Relaxed point defects in In7Te10 (R32)

Each is one defect in a periodic cell, named by the atoms that it adds and removes. Nearby atoms may have rearranged, and its site needn't be the most stable one. Unless it was free, the lattice is the bulk crystal's, which may come from another functional.

One In vacancy (In27Te40, charge +1), loosely relaxed in r2SCAN:
67
Lattice="-7.6351 -13.2244 0 -15.2702 0 0 0 -8.8162 -12.8013" pbc="T T T"
Te -3.147 -14.181 -12.785
Te -10.751 -16.573 -12.694
Te -7.659 -13.225 -12.662
In -14.961 -20.155 -11.569
Te -18.874 -18.981 -11.619
In -17.539 -16.489 -11.587
In -13.197 -16.052 -11.565
Te -14.677 -13.587 -11.618
Te -12.139 -20.332 -11.528
In -12.468 -11.86 -11.284
In -6.209 -17.969 -11.139
In -4.38 -10.022 -11.105
Te -17.065 -10.628 -10.416
Te -15.108 -7.29 -10.446
Te -12.892 -9.09 -10.201
Te -6.365 -15.674 -9.64
Te -10.459 -12.729 -9.617
Te -6.474 -11 -9.577
Te -12.69 -16.859 -8.88
Te -17.09 -15.72 -8.86
Te -8.278 -6.9 -8.88
In -19.637 -16.575 -7.983
In -12.171 -14.216 -8.027
In -6.378 -8.802 -7.956
In -15.229 -17.597 -7.756
In -17.604 -9.937 -7.792
Te -14.563 -12.737 -7.586
Te -3.857 -7.505 -7.596
In -14.901 -6.422 -7.614
In -13.238 -10.214 -7.491
Te -12.065 -6.186 -7.525
Te -9.07 -17.696 -6.857
Te -18.366 -12.311 -6.559
Te -10.74 -9.639 -6.448
Te -15.38 -8.853 -6.268
Te -7.669 -13.199 -5.889
In -7.452 -16.098 -5.336
Te -19.893 -15.895 -5.208
Te -11.503 -14.497 -5.236
In -10.277 -11.946 -5.083
In -5.268 -11.576 -5.148
Te -6.861 -9.233 -5.141
In -7.623 -4.405 -4.953
In -14.097 -13.279 -4.787
In -4.48 -7.643 -4.81
In -12.001 -5.509 -4.748
Te -16.008 -15.115 -3.827
Te -9.463 -6.244 -3.763
Te -5.104 -5.084 -3.793
Te -13.863 -11.037 -3.205
Te -17.862 -8.886 -3.235
Te -14.031 -6.582 -3.234
In -7.655 -13.272 -2.886
Te -0.831 -2.716 -2.636
Te -20.252 -12.569 -2.448
Te -9.552 -11.286 -2.394
In -14.05 -4.393 -1.59
In -12.091 -12.229 -1.463
In -19.734 -9.904 -1.527
Te -11.586 -2.989 -1.199
Te -6.897 -8.518 -1.072
In -5.601 -5.969 -1.089
In -10.015 -5.388 -1.078
In -7.374 -1.867 -1.122
Te -4.548 -1.811 -1.142
Te -16.626 -13.134 -0.055
Te -15.212 -8.769 -0.023

One In vacancy (In27Te40, charge -1), loosely relaxed in r2SCAN:
67
Lattice="-7.6351 -13.2244 0 -15.2702 0 0 0 -8.8162 -12.8013" pbc="T T T"
Te -15.143 -17.505 -12.78
Te -7.536 -13.103 -12.75
Te -12.096 -20.235 -11.765
In -14.93 -20.124 -11.662
Te -10.557 -15.733 -11.71
Te -19.058 -18.976 -11.624
In -17.57 -16.547 -11.595
Te -14.649 -13.491 -11.57
In -15.42 -8.741 -11.481
In -4.414 -9.858 -11.281
In -6.318 -17.688 -11.198
In -13.314 -16.011 -11.152
In -12.263 -11.983 -11.178
Te -8.321 -19.449 -10.255
Te -17.152 -10.642 -10.275
Te -12.871 -9.362 -10.341
Te -6.306 -15.479 -9.582
Te -6.307 -10.968 -9.621
Te -10.476 -13.111 -9.396
Te -8.32 -7.019 -8.996
Te -17.11 -15.821 -8.874
Te -12.819 -16.772 -8.563
In -19.642 -16.591 -7.973
In -6.304 -8.748 -8.024
In -15.257 -17.749 -7.789
In -13.435 -10.538 -7.778
Te -14.801 -12.904 -7.731
In -17.562 -9.881 -7.55
Te -3.791 -7.445 -7.583
In -14.95 -6.272 -7.567
Te -10.569 -10.872 -7.518
Te -12.099 -6.211 -7.513
Te -7.546 -13.308 -6.459
Te -8.991 -17.639 -6.435
Te -18.329 -12.217 -6.315
Te -15.182 -8.819 -6.336
In -10.035 -12.593 -5.279
Te -6.907 -9.206 -5.255
Te -19.747 -15.896 -5.189
In -7.317 -15.843 -5.212
In -5.531 -11.707 -5.229
Te -11.525 -14.861 -5.066
In -13.909 -13.427 -5.132
In -7.745 -4.524 -4.981
In -4.504 -7.69 -4.819
In -12.036 -5.484 -4.733
Te -15.927 -15.141 -3.95
Te -5.145 -5.107 -3.902
Te -9.556 -6.346 -3.651
Te -13.878 -11.164 -3.482
Te -17.851 -8.805 -3.2
Te -13.956 -6.563 -3.101
Te -9.522 -11.295 -2.772
Te -20.4 -12.527 -2.502
Te -0.688 -2.511 -2.548
In -12.03 -12.186 -1.748
In -19.764 -9.929 -1.594
In -7.724 -13.136 -1.492
In -14.016 -4.317 -1.515
In -7.286 -1.787 -1.309
Te -6.887 -8.401 -1.163
In -5.532 -5.89 -1.191
Te -4.439 -1.766 -1.235
In -9.961 -5.274 -1.051
Te -11.524 -2.915 -1.137
Te -16.56 -13.102 -0.165
Te -18.361 -5.385 -0.009

One In vacancy (In27Te40, charge -3), relaxed in r2SCAN:
67
Lattice="-7.6351 -13.2244 0 -15.2702 0 0 0 -8.8162 -12.8013" pbc="T T T"
Te -10.725 -16.679 -12.782
Te -12.214 -20.299 -11.607
In -15.024 -20.21 -11.642
Te -19.097 -18.93 -11.589
In -17.625 -16.531 -11.621
In -13.158 -16.126 -11.616
Te -14.492 -13.647 -11.584
In -6.456 -17.695 -11.2
In -12.09 -12.012 -11.177
In -4.347 -9.972 -11.189
Te -8.104 -19.771 -10.503
Te -17.007 -10.383 -10.46
Te -13.01 -9.548 -10.432
Te -6.275 -15.42 -9.653
Te -10.201 -13.308 -9.636
Te -6.405 -10.973 -9.647
Te -12.731 -16.979 -8.904
Te -17.12 -15.753 -8.9
Te -8.337 -6.959 -8.935
In -19.689 -16.566 -7.991
In -12.118 -14.355 -7.984
In -6.359 -8.782 -8
In -15.284 -17.651 -7.815
In -17.56 -9.92 -7.76
In -15.067 -6.293 -7.794
In -13.175 -10.256 -7.745
Te -14.497 -12.822 -7.594
Te -3.843 -7.483 -7.601
Te -12.178 -6.169 -7.596
Te -8.992 -17.648 -6.462
Te -10.743 -9.82 -6.482
Te -7.632 -13.222 -6.402
Te -18.395 -12.206 -6.421
Te -15.273 -8.81 -6.408
Te -19.819 -15.876 -5.219
Te -11.459 -14.566 -5.206
Te -6.895 -9.224 -5.221
In -7.422 -15.793 -5.134
In -9.958 -12.114 -5.135
In -5.528 -11.756 -5.113
In -7.656 -4.432 -5.005
In -13.989 -13.28 -4.827
In -4.495 -7.711 -4.838
In -12.076 -5.487 -4.829
Te -15.959 -15.113 -3.898
Te -9.509 -6.292 -3.888
Te -5.091 -5.081 -3.926
Te -14.033 -11.097 -3.173
Te -17.857 -8.754 -3.168
Te -13.939 -6.602 -3.156
Te -9.479 -11.409 -2.454
Te -20.51 -12.522 -2.414
Te -0.607 -2.445 -2.447
In -12.011 -12.111 -1.594
In -19.74 -9.995 -1.582
In -14.053 -4.343 -1.575
Te -6.846 -8.384 -1.223
In -5.503 -5.905 -1.204
In -9.999 -5.491 -1.179
Te -11.469 -3.085 -1.198
In -7.378 -1.829 -1.188
Te -4.556 -1.756 -1.208
In -7.72 -13.197 -0.473
Te -15.271 -8.805 -0.02
Te -3.081 -5.338 -0.015
Te -7.628 -4.413 0.001
Te -9.073 -0.008 -0.009

One In vacancy (In27Te40, charge -2, atomic moments summing to 0.6 μB), relaxed in r2SCAN:
67
Lattice="-7.6351 -13.2244 0 -15.2702 0 0 0 -8.8162 -12.8013" pbc="T T T"
Te -10.711 -16.708 -12.77
Te -7.622 -13.233 -12.795
Te -12.261 -20.325 -11.576
In -15.079 -20.203 -11.613
Te -19.099 -18.88 -11.563
In -17.596 -16.488 -11.593
In -13.137 -16.173 -11.578
Te -14.445 -13.672 -11.55
In -6.458 -17.634 -11.174
In -4.398 -9.999 -11.156
In -12.04 -12.037 -11.135
Te -8.137 -19.693 -10.516
Te -17.046 -10.432 -10.495
Te -12.957 -9.543 -10.471
Te -6.244 -15.357 -9.635
Te -10.166 -13.363 -9.602
Te -6.474 -10.979 -9.626
Te -12.718 -17.009 -8.866
Te -17.106 -15.725 -8.872
Te -8.373 -6.965 -8.903
In -19.678 -16.546 -7.985
In -12.109 -14.381 -7.963
In -6.384 -8.784 -7.988
In -15.291 -17.655 -7.81
In -13.186 -10.282 -7.784
In -17.581 -9.909 -7.806
In -15.055 -6.27 -7.824
Te -14.497 -12.844 -7.599
Te -3.861 -7.484 -7.608
Te -12.177 -6.155 -7.598
Te -8.989 -17.632 -6.46
Te -10.767 -9.853 -6.455
Te -15.28 -8.806 -6.486
Te -18.414 -12.196 -6.442
Te -7.631 -13.224 -6.325
Te -19.81 -15.879 -5.199
Te -11.479 -14.588 -5.167
Te -6.896 -9.213 -5.192
In -7.396 -15.814 -5.127
In -9.992 -12.149 -5.13
In -5.52 -11.719 -5.118
In -7.662 -4.436 -5.003
In -14.013 -13.281 -4.824
In -4.486 -7.696 -4.838
In -12.075 -5.498 -4.825
Te -15.987 -15.112 -3.908
Te -9.508 -6.314 -3.9
Te -5.081 -5.062 -3.943
Te -14.016 -11.069 -3.201
Te -17.833 -8.775 -3.203
Te -13.978 -6.599 -3.183
Te -20.371 -12.516 -2.397
Te -9.52 -11.349 -2.416
Te -0.648 -2.527 -2.408
In -12.086 -12.122 -1.546
In -19.703 -9.917 -1.542
In -14.001 -4.398 -1.528
Te -6.814 -8.354 -1.21
In -5.472 -5.861 -1.216
In -9.969 -5.537 -1.183
Te -11.45 -3.13 -1.167
In -7.427 -1.834 -1.194
Te -4.599 -1.742 -1.187
In -7.649 -13.187 -1.007
Te -16.739 -13.219 -0.023
Te -15.269 -8.802 -0.009
Te -18.317 -5.316 -0.03

One Te vacancy (In28Te39, charge +2), loosely relaxed in r2SCAN:
67
Lattice="-7.6351 -13.2244 0 -15.2702 0 0 0 -8.8162 -12.8013" pbc="T T T"
Te -3.671 -14.466 -12.367
Te -14.538 -13.614 -11.716
Te -12.129 -20.319 -11.587
In -14.979 -20.189 -11.623
Te -19.246 -18.923 -11.558
In -17.425 -16.741 -11.602
In -13.136 -16.098 -11.63
In -15.337 -9.461 -11.592
In -5.636 -16.563 -11.536
In -12.13 -12.063 -11.256
In -4.506 -9.941 -11.218
Te -12.828 -9.447 -10.305
Te -17.283 -10.902 -10.223
Te -10.22 -13.218 -9.673
Te -6.441 -11.005 -9.599
Te -6.759 -15.679 -9.267
Te -12.713 -16.955 -8.961
Te -8.361 -6.913 -8.955
Te -17.209 -15.774 -8.933
In -19.787 -16.614 -7.978
In -12.111 -14.343 -8.019
In -6.416 -8.768 -8.012
In -15.279 -17.609 -7.865
Te -14.507 -12.835 -7.654
Te -3.846 -7.489 -7.658
In -13.148 -10.332 -7.59
In -17.692 -9.916 -7.562
Te -12.229 -6.222 -7.5
Te -7.67 -13.188 -6.41
Te -18.403 -12.279 -6.357
Te -10.719 -9.752 -6.434
Te -1.412 -4.466 -6.434
Te -15.322 -9.104 -6.222
In -14.773 -6.366 -6.11
In -7.437 -15.764 -5.258
Te -19.83 -15.851 -5.207
Te -11.472 -14.533 -5.226
In -10.006 -12.099 -5.183
In -5.552 -11.722 -5.184
Te -6.886 -9.2 -5.211
In -7.515 -4.301 -5.075
In -14.005 -13.232 -4.853
In -4.475 -7.699 -4.872
In -11.666 -5.408 -4.838
Te -4.883 -4.974 -4.101
Te -15.958 -15.055 -3.932
Te -9.227 -6.238 -3.834
Te -13.739 -6.607 -3.34
Te -13.905 -11.045 -3.195
Te -17.901 -8.768 -3.137
Te -0.771 -2.626 -2.572
Te -20.375 -12.563 -2.471
Te -9.466 -11.33 -2.468
In -13.978 -4.327 -1.689
In -12.016 -12.171 -1.565
In -19.837 -9.925 -1.556
In -5.655 -5.792 -1.568
In -7.679 -13.283 -1.541
Te -6.926 -8.325 -1.215
In -9.928 -5.41 -1.161
Te -11.478 -3.013 -1.24
In -7.385 -1.761 -1.239
Te -4.532 -1.784 -1.198
Te -10.835 -7.829 -0.217
Te -15.172 -8.818 -0.141
Te -16.684 -13.154 -0.04
Te -7.575 -4.347 -0.011

One Te vacancy (In28Te39, charge +4), relaxed in r2SCAN:
67
Lattice="-7.6351 -13.2244 0 -15.2702 0 0 0 -8.8162 -12.8013" pbc="T T T"
Te -10.684 -16.71 -12.757
Te -7.63 -13.274 -12.66
Te -12.159 -20.323 -11.748
In -13.144 -16.22 -11.664
In -14.98 -20.308 -11.588
Te -14.457 -13.688 -11.553
Te -19.254 -19.114 -11.49
In -17.533 -16.892 -11.502
In -4.353 -9.898 -11.275
In -15.206 -8.776 -11.344
In -6.493 -17.661 -11.168
In -12.096 -12.02 -11.218
Te -17.065 -10.704 -10.324
Te -8.403 -19.51 -10.219
Te -12.684 -9.461 -10.224
Te -6.2 -15.34 -9.749
Te -10.181 -13.151 -9.548
Te -6.159 -11.06 -9.542
Te -17.156 -15.67 -9.022
Te -12.722 -17.102 -8.908
Te -8.286 -7.005 -8.9
In -12.325 -14.407 -8.502
In -19.701 -16.524 -8.007
In -6.281 -8.799 -8.005
In -15.348 -17.61 -7.896
In -17.39 -9.832 -7.663
In -14.981 -6.194 -7.565
Te -12.141 -6.123 -7.604
Te -14.4 -12.81 -7.526
In -13.039 -10.313 -7.505
Te -3.752 -7.487 -7.536
Te -10.594 -9.457 -6.519
Te -9.047 -17.577 -6.417
Te -7.522 -13.196 -6.392
Te -18.021 -12.212 -6.259
Te -15.16 -8.77 -6.32
Te -19.814 -15.88 -5.229
Te -6.687 -9.34 -5.18
In -7.379 -15.823 -5.137
In -5.332 -11.879 -5.134
In -9.247 -11.344 -5.102
In -7.857 -4.366 -5.105
In -15.418 -12.776 -4.78
In -4.538 -7.426 -4.825
In -12.043 -5.515 -4.8
Te -9.495 -6.325 -3.855
Te -5.249 -4.886 -3.943
Te -16.233 -15.217 -3.704
Te -13.953 -10.905 -3.393
Te -13.98 -6.601 -3.175
Te -17.984 -8.366 -2.753
Te -20.238 -12.646 -2.439
Te -0.673 -2.555 -2.445
Te -9.527 -11.354 -2.329
In -12.192 -12.265 -1.747
In -13.962 -4.39 -1.553
In -19.92 -10.068 -1.424
In -5.864 -5.981 -1.387
In -7.6 -13.255 -1.344
Te -4.566 -1.845 -1.252
Te -7.028 -8.547 -1.211
Te -11.452 -3.075 -1.176
In -10 -5.512 -1.148
In -7.389 -1.896 -1.11
Te -18.254 -6.288 -0.913
Te -15.227 -8.936 -0.047
Te -9.062 -0.024 -0.006

One Te vacancy (In28Te39, charge -2), relaxed in r2SCAN:
67
Lattice="-7.6351 -13.2244 0 -15.2702 0 0 0 -8.8162 -12.8013" pbc="T T T"
Te -10.748 -16.663 -12.797
Te -7.577 -13.295 -12.67
In -15.222 -20.587 -12.021
In -17.511 -16.553 -11.658
Te -12.099 -20.251 -11.63
Te -19.058 -18.978 -11.634
In -13.197 -16.169 -11.636
Te -14.517 -13.616 -11.595
In -15.33 -8.822 -11.394
In -4.406 -9.831 -11.266
In -6.325 -17.684 -11.243
In -12.149 -12.096 -11.188
Te -8.303 -19.481 -10.281
Te -17.14 -10.702 -10.255
Te -12.752 -9.471 -10.298
Te -6.401 -10.898 -9.669
Te -6.281 -15.454 -9.64
Te -10.239 -13.205 -9.556
Te -8.362 -6.908 -8.996
Te -12.749 -16.968 -8.915
Te -17.081 -15.761 -8.924
In -19.631 -16.555 -8.011
In -12.147 -14.385 -7.964
In -6.443 -8.674 -8.049
In -15.298 -17.705 -7.8
Te -14.516 -12.823 -7.559
In -13.179 -10.326 -7.587
In -17.631 -9.848 -7.589
Te -3.863 -7.44 -7.601
In -14.956 -6.251 -7.597
Te -12.115 -6.175 -7.575
Te -8.992 -17.626 -6.418
Te -7.631 -13.229 -6.444
Te -18.384 -12.203 -6.367
Te -10.74 -9.807 -6.414
Te -15.266 -8.806 -6.364
Te -19.77 -15.868 -5.222
In -7.336 -15.789 -5.204
Te -11.483 -14.591 -5.183
In -9.987 -12.176 -5.21
In -5.564 -11.696 -5.218
Te -6.909 -9.202 -5.235
In -7.663 -4.379 -5.011
In -4.522 -7.66 -4.823
In -12 -5.487 -4.787
In -14.066 -13.372 -4.745
Te -16.003 -15.151 -3.869
Te -5.105 -5.069 -3.891
Te -9.458 -6.281 -3.846
Te -17.87 -8.811 -3.219
Te -13.929 -6.588 -3.173
Te -14.022 -11.158 -3.112
Te -20.384 -12.571 -2.515
Te -9.487 -11.354 -2.532
Te -0.672 -2.572 -2.519
In -19.769 -9.953 -1.6
In -13.944 -4.359 -1.564
In -12.016 -12.232 -1.531
In -7.675 -13.24 -1.404
Te -6.867 -8.43 -1.22
In -5.546 -5.876 -1.168
Te -4.582 -1.801 -1.169
In -9.87 -5.477 -1.114
Te -11.412 -3.051 -1.144
In -7.736 -1.478 -0.798
Te -15.23 -8.762 -0.11
Te -18.358 -5.377 -0.019

One Te vacancy (In28Te39, charge -4), relaxed in r2SCAN:
67
Lattice="-7.6351 -13.2244 0 -15.2702 0 0 0 -8.8162 -12.8013" pbc="T T T"
Te -15.236 -17.599 -12.778
Te -7.544 -13.213 -12.787
Te -10.642 -16.599 -12.65
Te -12.078 -20.307 -11.596
In -14.929 -20.169 -11.606
Te -19.123 -18.98 -11.567
In -17.704 -16.589 -11.579
In -13.144 -16.097 -11.586
Te -14.526 -13.613 -11.629
In -12.233 -11.917 -11.181
In -4.319 -9.965 -11.16
In -6.935 -17.984 -11.044
In -0.483 -7.9 -10.902
Te -12.988 -9.37 -10.321
Te -17.077 -10.697 -10.25
Te -6.144 -15.383 -9.817
Te -6.394 -10.986 -9.669
Te -10.278 -13.146 -9.646
Te -12.725 -16.964 -8.879
Te -17.145 -15.772 -8.89
Te -8.261 -6.976 -8.926
In -15.142 -6.417 -8.248
In -19.774 -16.646 -8.078
In -12.101 -14.342 -7.985
In -6.299 -8.824 -7.985
In -15.306 -17.637 -7.808
Te -14.48 -12.815 -7.596
In -13.208 -10.216 -7.62
Te -3.772 -7.548 -7.584
Te -12.129 -6.224 -7.593
In -17.511 -9.995 -7.542
Te -8.975 -17.674 -6.673
Te -10.704 -9.821 -6.485
Te -7.611 -13.205 -6.44
Te -18.45 -12.312 -6.369
Te -15.259 -8.85 -6.273
Te -19.836 -15.909 -5.279
In -7.428 -15.878 -5.348
Te -11.436 -14.557 -5.208
In -9.916 -12.123 -5.165
Te -6.871 -9.216 -5.224
In -5.555 -11.776 -5.063
In -7.607 -4.435 -4.996
In -12.034 -5.513 -4.886
In -13.956 -13.253 -4.824
In -4.474 -7.699 -4.802
Te -5.011 -5.039 -3.966
Te -15.903 -15.102 -3.884
Te -9.468 -6.244 -3.82
Te -13.908 -11.035 -3.211
Te -17.892 -8.892 -3.175
Te -13.823 -6.654 -3.124
Te -0.661 -2.607 -2.651
Te -9.42 -11.39 -2.482
Te -20.496 -12.543 -2.369
In -11.956 -12.126 -1.596
In -14.011 -4.353 -1.638
In -19.832 -9.947 -1.487
Te -6.875 -8.332 -1.372
In -5.463 -5.955 -1.243
Te -11.474 -3.03 -1.164
In -7.3 -1.83 -1.177
Te -4.459 -1.759 -1.178
In -9.949 -5.428 -1.124
In -7.755 -13.411 -0.916
Te -16.592 -13.146 -0.087
Te -18.256 -5.43 -0.142

One Te vacancy (In28Te39, charge +3, atomic moments summing to 0.6 μB), relaxed in r2SCAN:
67
Lattice="-7.6351 -13.2244 0 -15.2702 0 0 0 -8.8162 -12.8013" pbc="T T T"
Te -10.69 -16.712 -12.765
Te -7.628 -13.277 -12.679
Te -12.183 -20.332 -11.752
In -13.169 -16.238 -11.706
In -15.008 -20.28 -11.61
Te -14.46 -13.683 -11.559
Te -19.203 -19.056 -11.522
In -17.603 -16.729 -11.543
In -4.37 -9.912 -11.275
In -15.225 -8.784 -11.332
In -6.457 -17.68 -11.195
In -12.095 -12.014 -11.232
Te -17.084 -10.713 -10.313
Te -8.4 -19.501 -10.235
Te -12.685 -9.455 -10.229
Te -6.255 -15.382 -9.708
Te -10.208 -13.164 -9.547
Te -6.17 -11.088 -9.545
Te -17.147 -15.697 -8.968
Te -12.749 -17.103 -8.939
Te -8.314 -7.041 -8.92
In -12.394 -14.398 -8.555
In -19.704 -16.533 -8.005
In -6.31 -8.827 -8.006
In -15.356 -17.662 -7.89
In -17.434 -9.836 -7.649
Te -3.795 -7.502 -7.553
In -15.006 -6.191 -7.572
Te -12.165 -6.135 -7.605
Te -14.439 -12.787 -7.545
In -13.058 -10.3 -7.509
Te -9.064 -17.6 -6.378
Te -7.525 -13.203 -6.361
Te -10.644 -9.442 -6.449
Te -18.05 -12.233 -6.265
Te -15.188 -8.77 -6.329
Te -19.822 -15.894 -5.221
Te -6.709 -9.348 -5.188
In -7.385 -15.833 -5.127
In -5.338 -11.874 -5.09
In -9.225 -11.319 -5.081
In -7.781 -4.422 -5.097
In -15.444 -12.779 -4.785
In -4.451 -7.512 -4.791
In -12.039 -5.529 -4.802
Te -9.492 -6.335 -3.862
Te -5.208 -4.957 -3.934
Te -16.202 -15.252 -3.734
Te -13.945 -10.928 -3.406
Te -13.984 -6.601 -3.178
Te -17.883 -8.556 -2.96
Te -20.242 -12.609 -2.394
Te -0.67 -2.538 -2.434
Te -9.52 -11.335 -2.304
In -12.183 -12.278 -1.75
In -13.966 -4.387 -1.561
In -19.808 -9.975 -1.486
In -7.586 -13.236 -1.33
In -5.706 -5.952 -1.289
Te -4.557 -1.853 -1.256
Te -6.956 -8.5 -1.214
In -9.974 -5.521 -1.156
Te -11.447 -3.086 -1.187
In -7.386 -1.911 -1.128
Te -18.218 -5.976 -0.685
Te -16.693 -13.247 -0.043
Te -15.289 -8.912 -0.043

One Te vacancy (In28Te39, charge -1, atomic moments summing to 0.6 μB), relaxed in r2SCAN:
67
Lattice="-7.6351 -13.2244 0 -15.2702 0 0 0 -8.8162 -12.8013" pbc="T T T"
Te -10.714 -16.636 -12.758
Te -7.619 -13.122 -12.738
In -15.069 -20.665 -11.958
In -17.546 -16.592 -11.663
Te -12.105 -20.278 -11.63
Te -19.127 -18.981 -11.637
In -13.205 -16.235 -11.635
Te -14.559 -13.702 -11.613
In -15.304 -8.83 -11.397
In -6.374 -17.667 -11.228
In -12.193 -12.164 -11.184
In -4.32 -9.874 -11.239
Te -8.319 -19.504 -10.277
Te -12.751 -9.528 -10.296
Te -17.085 -10.724 -10.229
Te -6.372 -10.913 -9.702
Te -6.315 -15.453 -9.609
Te -10.263 -13.241 -9.557
Te -8.341 -6.959 -9.069
Te -12.762 -16.995 -8.897
Te -17.097 -15.77 -8.944
In -6.415 -8.707 -8.053
In -19.64 -16.557 -8.013
In -12.167 -14.402 -7.953
In -15.324 -17.716 -7.816
In -13.198 -10.336 -7.579
In -17.622 -9.847 -7.566
Te -3.859 -7.442 -7.609
In -14.97 -6.256 -7.59
Te -12.127 -6.176 -7.583
Te -14.54 -12.838 -7.542
Te -7.632 -13.218 -6.464
Te -9 -17.626 -6.414
Te -18.405 -12.212 -6.389
Te -10.774 -9.799 -6.385
Te -15.267 -8.807 -6.34
Te -6.921 -9.191 -5.256
Te -19.77 -15.874 -5.225
In -7.339 -15.777 -5.227
Te -11.484 -14.586 -5.173
In -9.982 -12.174 -5.225
In -5.571 -11.689 -5.222
In -7.696 -4.361 -4.991
In -4.538 -7.64 -4.832
In -12.024 -5.493 -4.793
In -14.051 -13.344 -4.747
Te -5.125 -5.043 -3.907
Te -15.977 -15.103 -3.76
Te -9.483 -6.277 -3.839
Te -17.894 -8.782 -3.218
Te -13.96 -6.594 -3.187
Te -14.006 -11.157 -3.077
Te -9.433 -11.32 -2.55
Te -20.384 -12.523 -2.514
Te -0.679 -2.551 -2.539
In -11.933 -12.189 -1.562
In -19.815 -9.892 -1.605
In -13.997 -4.373 -1.575
In -7.655 -13.234 -1.406
Te -6.905 -8.341 -1.197
In -5.562 -5.803 -1.164
Te -4.473 -1.779 -1.178
In -9.914 -5.441 -1.128
Te -11.483 -3.05 -1.139
In -7.447 -1.383 -0.866
Te -15.255 -8.922 -0.06
Te -18.34 -5.4 -0.038

One Te vacancy (In28Te39, charge -3, atomic moments summing to 0.6 μB), relaxed in r2SCAN:
67
Lattice="-7.6351 -13.2244 0 -15.2702 0 0 0 -8.8162 -12.8013" pbc="T T T"
Te -15.261 -17.593 -12.795
Te -7.573 -13.231 -12.784
Te -10.686 -16.62 -12.712
Te -12.149 -20.26 -11.597
In -14.998 -20.155 -11.601
Te -19.111 -18.985 -11.631
In -17.704 -16.576 -11.601
In -13.16 -16.102 -11.593
Te -14.508 -13.597 -11.597
In -6.876 -18.084 -11.318
In -12.15 -11.999 -11.177
In -4.286 -9.885 -11.162
In -15.3 -7.86 -10.843
Te -16.969 -10.402 -10.251
Te -12.75 -9.413 -10.259
Te -6.314 -15.604 -9.868
Te -6.3 -11.002 -9.659
Te -10.222 -13.218 -9.608
Te -12.75 -16.982 -8.889
Te -17.212 -15.802 -8.894
Te -8.295 -6.986 -8.912
In -19.834 -16.722 -8.12
In -15.206 -6.571 -8.085
In -12.085 -14.38 -7.966
In -6.299 -8.813 -8
In -15.33 -17.638 -7.81
Te -14.474 -12.853 -7.605
In -13.176 -10.281 -7.583
Te -3.783 -7.51 -7.58
Te -12.216 -6.289 -7.613
In -17.54 -9.956 -7.508
Te -8.982 -17.736 -6.627
Te -7.634 -13.236 -6.424
Te -18.45 -12.306 -6.395
Te -10.715 -9.824 -6.4
Te -15.241 -8.924 -6.21
Te -19.866 -15.933 -5.339
In -7.466 -15.896 -5.271
Te -11.439 -14.583 -5.18
Te -6.869 -9.215 -5.24
In -9.927 -12.15 -5.145
In -5.568 -11.775 -5.108
In -7.647 -4.423 -5
In -12.099 -5.526 -4.9
In -13.972 -13.28 -4.821
In -4.49 -7.666 -4.806
Te -5.052 -5.021 -3.961
Te -15.925 -15.104 -3.861
Te -9.519 -6.267 -3.878
Te -13.943 -11.052 -3.218
Te -17.854 -8.825 -3.21
Te -13.937 -6.575 -3.134
Te -9.468 -11.31 -2.47
Te -0.616 -2.445 -2.524
Te -20.467 -12.53 -2.404
In -12.001 -12.112 -1.583
In -19.773 -9.932 -1.561
In -14.01 -4.298 -1.599
Te -6.843 -8.329 -1.458
In -5.469 -5.921 -1.232
In -9.951 -5.457 -1.176
Te -11.445 -3.041 -1.165
In -7.299 -1.841 -1.157
Te -4.453 -1.738 -1.162
In -7.718 -13.159 -0.933
Te -16.614 -13.175 -0.069
Te -18.279 -5.391 -0.106

One interstitial In atom (In29Te40, charge +1), relaxed in r2SCAN:
69
Lattice="-7.6351 -13.2244 0 -15.2702 0 0 0 -8.8162 -12.8013" pbc="T T T"
Te -7.573 -13.233 -12.75
Te -12.103 -20.296 -11.594
In -14.95 -20.187 -11.607
Te -19.052 -18.95 -11.593
In -17.553 -16.533 -11.621
In -13.163 -16.113 -11.587
Te -14.474 -13.59 -11.619
In -15.229 -8.801 -11.386
In -6.318 -17.66 -11.23
In -12.068 -12.058 -11.231
In -4.334 -9.917 -11.171
Te -8.285 -19.478 -10.3
Te -12.647 -9.44 -10.321
Te -17.042 -10.686 -10.249
Te -6.28 -15.427 -9.634
Te -10.152 -13.199 -9.627
Te -6.279 -10.986 -9.563
Te -12.648 -16.959 -8.917
Te -17.022 -15.713 -8.931
Te -8.264 -6.937 -8.917
In -19.588 -16.48 -8.036
In -12.046 -14.342 -8.006
In -6.296 -8.748 -7.972
In -15.207 -17.622 -7.821
Te -14.447 -12.811 -7.618
In -13.144 -10.286 -7.648
In -17.551 -9.852 -7.562
Te -3.773 -7.435 -7.586
In -14.942 -6.212 -7.619
Te -12.093 -6.105 -7.631
Te -7.563 -13.155 -6.462
Te -8.971 -17.609 -6.406
Te -10.703 -9.782 -6.427
Te -15.184 -8.774 -6.372
Te -18.296 -12.202 -6.345
Te -19.736 -15.771 -5.256
In -7.316 -15.73 -5.266
Te -11.406 -14.556 -5.212
In -9.899 -12.15 -5.211
In -5.471 -11.674 -5.189
Te -6.825 -9.168 -5.183
In -7.545 -4.346 -5.02
In -11.987 -5.352 -4.884
In -13.943 -13.282 -4.844
In -4.421 -7.643 -4.803
Te -15.897 -15.072 -3.864
Te -9.454 -6.212 -3.913
Te -5.015 -5.033 -3.894
In -11.549 -8.79 -3.267
Te -13.961 -6.491 -3.301
Te -13.886 -11.084 -3.161
Te -17.788 -8.781 -3.184
Te -0.645 -2.525 -2.569
Te -20.287 -12.549 -2.504
Te -9.42 -11.355 -2.489
In -19.689 -9.937 -1.579
In -13.952 -4.311 -1.589
In -11.946 -12.231 -1.538
In -7.543 -13.258 -1.386
Te -6.815 -8.402 -1.219
In -5.465 -5.896 -1.202
In -9.912 -5.422 -1.192
Te -11.423 -3.021 -1.215
In -7.305 -1.855 -1.163
Te -4.453 -1.812 -1.155
Te -16.6 -13.208 -0.019
Te -15.209 -8.806 -0.046
Te -10.73 -7.797 -0.02
Te -18.306 -5.354 -0.016
